Relaxed structures from a DFT study of one Li atom on free-standing monolayer h-BN with a four-atom hole (one N and its three neighbours)

They can include metastable forms and reference structures, such as a clean host or a free molecule. Learned potentials proposed many of the starting structures, and made any amorphous part.

A slab (B33LiN35, net moment 1 μB), relaxed in r2SCAN+rVV10:
69
Lattice="14.9964 0 0 -7.4982 12.9873 0 0 0 14" pbc="T T F"
Li 7.496 12.374 6.743
N -4.985 12.976 6.754
N 4.979 12.976 6.752
B 3.74 0.716 6.902
B 6.246 0.708 6.896
B 8.744 0.708 6.894
B 11.25 0.717 6.9
N 6.25 2.15 6.942
N 8.74 2.15 6.94
B -2.513 11.528 6.95
B -0.003 11.525 6.935
B 2.506 11.528 6.948
N -2.505 12.973 6.881
N -0.003 12.97 6.891
N 2.498 12.973 6.879
N 3.768 2.149 6.998
N 11.222 2.149 6.995
B 5.008 2.874 7.008
B 7.495 2.875 6.981
B 9.982 2.874 7.006
B -1.255 9.359 7.037
B 1.249 9.36 7.036
N -3.764 10.819 7.029
N -1.257 10.805 6.969
N 1.251 10.805 6.969
N 3.758 10.819 7.027
B -5.057 11.55 7.022
B 5.051 11.55 7.019
B 2.524 2.85 7.102
B 12.466 2.85 7.099
N 2.503 4.304 7.134
N 5.001 4.314 7.084
N 7.495 4.315 7.064
N 9.989 4.314 7.082
N 12.488 4.304 7.132
B -1.252 5.011 7.149
B 1.246 5.011 7.15
B 3.752 5.033 7.124
B 6.248 5.039 7.105
B 8.742 5.039 7.104
B 11.238 5.033 7.122
N -1.251 6.462 7.129
N 1.245 6.462 7.13
N 3.747 6.476 7.142
N 11.244 6.476 7.141
B -2.502 7.195 7.12
B -0.003 7.189 7.108
B 2.496 7.195 7.12
N -2.505 8.642 7.081
N -0.003 8.636 7.06
N 2.499 8.642 7.08
B -3.762 9.371 7.088
B 3.756 9.372 7.087
N 6.237 10.796 7.106
N 8.754 10.796 7.109
B -0.003 2.781 7.167
N -0.003 4.276 7.157
N 6.245 6.478 7.164
N 8.745 6.478 7.164
B 4.998 7.204 7.159
B 7.495 7.204 7.188
B 9.992 7.204 7.158
N 4.998 8.647 7.157
N 7.495 8.637 7.221
N 9.992 8.647 7.157
B 6.261 9.383 7.179
B 8.73 9.383 7.181
N 1.282 2.193 7.257
N 13.707 2.193 7.256

A slab (B33LiN35, net moment 1 μB), relaxed in r2SCAN+rVV10:
69
Lattice="14.9964 0 0 -7.4982 12.9873 0 0 0 14" pbc="T T F"
N 1.285 2.215 6.75
N 13.709 2.215 6.752
B -0.001 2.803 6.839
N -0.001 4.298 6.849
N 6.247 6.504 6.841
N 8.747 6.504 6.843
B 5 7.229 6.846
B 7.497 7.229 6.818
B 9.994 7.229 6.848
N -5.003 8.672 6.848
N 5 8.673 6.847
N 7.497 8.663 6.785
B 6.263 9.409 6.825
B 8.731 9.408 6.826
B 2.526 2.874 6.903
B 12.468 2.874 6.906
N 2.504 4.328 6.871
N 5.003 4.339 6.921
N 7.497 4.34 6.941
N 9.991 4.339 6.924
N 12.49 4.328 6.874
B -1.25 5.035 6.857
B 1.248 5.035 6.855
B 3.753 5.058 6.881
B 6.25 5.064 6.9
B 8.744 5.064 6.902
B 11.24 5.057 6.884
N -3.751 6.501 6.865
N -1.249 6.486 6.876
N 1.246 6.487 6.875
N 3.748 6.501 6.863
B -2.5 7.219 6.886
B -0.001 7.213 6.896
B 2.498 7.219 6.884
N -2.503 8.667 6.924
N -0.001 8.66 6.944
N 2.501 8.667 6.922
B -3.761 9.397 6.916
B 3.758 9.397 6.915
N -6.242 10.822 6.898
N 6.239 10.822 6.898
N 3.77 2.174 7.006
N 11.224 2.174 7.008
B 5.01 2.9 6.997
B 7.497 2.9 7.024
B 9.983 2.9 6.999
B -1.253 9.384 6.967
B 1.251 9.384 6.966
N -3.763 10.844 6.974
N -1.255 10.83 7.034
N 1.253 10.83 7.034
N 3.761 10.844 6.974
B -5.056 11.576 6.983
B 5.053 11.577 6.983
N 4.995 0.011 7.122
N 7.497 0.007 7.112
N 9.998 0.011 7.123
B 3.742 0.742 7.102
B 6.248 0.732 7.108
B 8.745 0.732 7.109
B 11.251 0.742 7.103
N 6.252 2.175 7.062
N 8.741 2.175 7.063
B -2.511 11.553 7.054
B -0.001 11.55 7.068
B 2.508 11.553 7.053
N 2.513 0.016 7.249
Li 7.5 12.411 7.24
N 12.48 0.016 7.25

A slab (B33LiN35, net moment 1 μB), relaxed in r2SCAN+rVV10:
69
Lattice="14.9964 0 0 -7.4982 12.9873 0 0 0 14" pbc="T T F"
N 10.004 0.021 7.023
N 12.516 0.159 7.013
B 3.738 0.703 7.006
B 6.247 0.713 7.014
B 8.744 0.73 7.022
B 11.245 0.783 7.024
N 1.234 2.14 6.971
N 3.744 2.14 7.001
N 13.611 2.056 7.017
N 6.229 2.156 7.012
N 8.71 2.172 7.022
N 11.169 2.201 7.029
B -0.058 2.686 7.001
B 2.473 2.826 6.991
B 12.435 2.844 7.022
B 4.98 2.877 7.005
B 7.468 2.891 7.014
B 9.941 2.91 7.023
N -0.041 4.221 7.009
N 2.48 4.289 6.997
N 4.98 4.322 7
N 7.473 4.334 7.008
N 9.965 4.344 7.015
N 12.475 4.3 7.017
B -1.26 4.991 7.011
B 1.219 4.98 7.004
B 3.728 5.035 6.998
B 11.23 5.036 7.012
B 6.226 5.055 7.001
B 8.721 5.061 7.007
N -1.245 6.451 7.009
N 1.243 6.451 7.008
N 3.743 6.488 7
N 6.237 6.499 6.996
N 8.737 6.501 6.999
N 11.246 6.48 7.005
B -2.49 7.186 7.006
B 0.005 7.185 7.01
B 2.498 7.207 7.005
B 4.994 7.228 6.997
B 7.489 7.223 6.995
B 9.997 7.207 7
N -2.482 8.634 7.005
N 0.02 8.638 7.011
N -4.992 8.652 6.997
N 2.525 8.671 7.009
N 5.016 8.682 6.997
N 7.509 8.661 6.993
B -3.731 9.364 7.002
B -1.23 9.359 7.01
B 1.271 9.377 7.013
B 3.788 9.428 7.007
B 6.28 9.419 6.993
B 8.751 9.385 6.996
N -6.237 10.821 7
N -3.727 10.8 7.005
N -1.228 10.806 7.012
N 1.281 10.826 7.016
N 6.255 10.836 6.985
N 3.815 10.899 7.014
B -4.997 11.534 7.003
B -2.485 11.523 7.01
B 0.022 11.537 7.016
B 2.538 11.57 7.018
B 5.135 11.68 7.008
Li -7.057 12.717 6.986
N -5.001 12.965 7.006
N -2.499 12.971 7.011
N 0.004 12.982 7.019

A slab (B33LiN35, net moment 1 μB), relaxed in r2SCAN+rVV10:
69
Lattice="14.9964 0 0 -7.4982 12.9873 0 0 0 14" pbc="T T F"
N 1.287 2.206 6.744
N -6.214 10.8 6.774
B 2.526 2.874 6.941
N 2.506 4.326 6.933
N 7.484 8.658 6.941
N 9.986 8.662 6.943
B 8.724 9.394 6.888
B 0.004 2.81 6.974
N 0.005 4.3 6.975
N 5.006 4.335 7.005
N 7.5 4.331 7.041
N 12.495 4.315 7.047
B -1.25 5.026 7.004
B 1.246 5.032 6.954
B 11.246 5.043 7.035
B 3.753 5.051 6.965
B 6.253 5.055 7.011
B 8.749 5.052 7.025
N -1.255 6.48 7
N 1.242 6.481 6.978
N 3.746 6.493 6.972
N 6.246 6.498 6.984
N 8.744 6.494 6.982
N 11.242 6.49 7.004
B -2.507 7.211 7.006
B -0.009 7.205 7
B 2.491 7.207 6.983
B 4.996 7.217 6.979
B 7.495 7.219 6.969
B 9.992 7.217 6.975
N -2.515 8.661 7.018
N -0.013 8.651 7.026
N 2.488 8.651 7.009
N 4.995 8.663 6.988
B -3.771 9.391 6.999
B -1.264 9.377 7.04
B 1.236 9.373 7.034
B 3.737 9.379 7.012
B 6.249 9.397 6.974
N -3.775 10.842 7.041
N 3.732 10.814 7.038
N 6.247 10.837 7.001
B 5.001 11.547 7.029
B -5.069 11.583 7.002
Li 7.044 12.742 6.963
N 5.002 12.979 7.045
N 4.999 0.006 7.138
B 3.75 0.749 7.131
B 6.249 0.726 7.123
B 8.745 0.719 7.1
B 11.257 0.715 7.076
N -1.253 2.198 7.09
N 3.771 2.179 7.057
N 6.256 2.169 7.102
N 8.747 2.161 7.093
N 11.236 2.153 7.091
B 5.014 2.896 7.057
B 7.502 2.889 7.08
B 9.996 2.883 7.08
B 12.496 2.854 7.085
N 9.995 4.326 7.052
N -1.267 10.823 7.075
N 1.236 10.817 7.066
B -0.013 11.541 7.087
B 2.491 11.535 7.065
B -2.519 11.551 7.092
N -0.004 12.985 7.111
N 2.497 12.982 7.085
N 2.557 -0.001 7.256
